Relaxed surfaces of Ta2C (P-3m1)

Miller indices refer to the conventional cell with roughly a = 3.1 Å, c = 4.9 Å. A slab's termination, or an adsorbate's site, needn't be the most stable one. Unless it was free, the lattice is the bulk crystal's, which may come from another functional.

A (01-11) slab (4 C and 8 Ta atoms), relaxed in RPBE:
12
Lattice="3.1362 0 0 -1.5681 5.6756 0 0 0 22.4397" pbc="T T F"
C 1.57 5.655 7.515
Ta 0.002 4.154 7.587
Ta 1.569 1.463 7.874
Ta 1.569 5.431 9.855
C 1.568 1.297 10.031
Ta 0 2.84 10.226
Ta 1.568 1.059 12.214
C 0 2.602 12.409
Ta 1.567 4.143 12.585
Ta -0.001 2.436 14.566
C 1.567 3.92 14.924
Ta -0.002 5.421 14.852

A (01-11) slab with H added as an adsorbate (12 C, 1 H and 24 Ta atoms), relaxed in RPBE with the first 18 atoms held:
37
Lattice="-4.7042 5.6756 0 -4.7042 -5.6756 0 0 0 22.4397" pbc="T T F"
Ta -7.838 -1.522 6.337
Ta -4.702 -1.522 6.337
Ta -1.566 -1.522 6.337
C -6.271 -0.021 6.265
C -3.135 -0.021 6.265
C -4.703 5.655 6.265
Ta -7.84 1.463 6.624
Ta -4.703 1.463 6.624
Ta -1.567 1.463 6.624
Ta -6.271 -0.244 8.605
Ta -3.135 -0.244 8.605
Ta -4.703 5.431 8.605
C -7.84 1.297 8.781
C -4.704 1.297 8.781
C -1.568 1.297 8.781
Ta -4.705 -2.835 8.976
Ta -6.273 2.84 8.976
Ta -3.136 2.84 8.976
Ta -7.84 1.065 10.962
Ta -4.703 1.062 10.965
Ta -1.569 1.062 10.965
C -4.704 -3.07 11.159
C -6.272 2.605 11.159
C -3.136 2.605 11.164
Ta -6.272 -1.532 11.329
Ta -3.136 -1.529 11.335
Ta -4.705 4.143 11.329
Ta -4.706 -3.241 13.313
Ta -6.272 2.435 13.313
Ta -3.136 2.45 13.318
Ta -4.717 -0.261 13.61
Ta -1.556 -0.261 13.61
Ta -7.841 -0.238 13.594
C -3.137 -1.77 13.68
C -6.281 -1.745 13.65
C -4.696 3.93 13.651
H -3.136 0.792 14.399

A (01-11) slab with H added as an adsorbate (12 C, 1 H and 24 Ta atoms), relaxed in RPBE with the first 18 atoms held:
37
Lattice="-4.7042 5.6756 0 -4.7042 -5.6756 0 0 0 22.4397" pbc="T T F"
Ta -7.838 -1.522 6.337
Ta -4.702 -1.522 6.337
Ta -1.566 -1.522 6.337
C -6.271 -0.021 6.265
C -3.135 -0.021 6.265
C -4.703 5.655 6.265
Ta -7.84 1.463 6.624
Ta -4.703 1.463 6.624
Ta -1.567 1.463 6.624
Ta -6.271 -0.244 8.605
Ta -3.135 -0.244 8.605
Ta -4.703 5.431 8.605
C -7.84 1.297 8.781
C -4.704 1.297 8.781
C -1.568 1.297 8.781
Ta -4.705 -2.835 8.976
Ta -6.273 2.84 8.976
Ta -3.136 2.84 8.976
Ta -7.842 1.068 10.966
Ta -4.703 1.068 10.966
Ta -1.568 1.067 10.961
C -4.704 -3.07 11.172
C -6.272 2.608 11.159
C -3.137 2.606 11.172
Ta -6.273 -1.533 11.33
Ta -3.135 -1.528 11.324
Ta -4.706 4.148 11.324
Ta -4.714 -3.226 13.34
Ta -6.273 2.445 13.312
Ta -3.127 2.449 13.34
C -6.273 -1.689 13.648
Ta -1.568 -0.253 13.596
Ta -7.848 -0.231 13.589
Ta -4.698 -0.232 13.589
C -3.138 -1.745 13.659
C -4.703 3.93 13.659
H -1.568 1.553 14.365
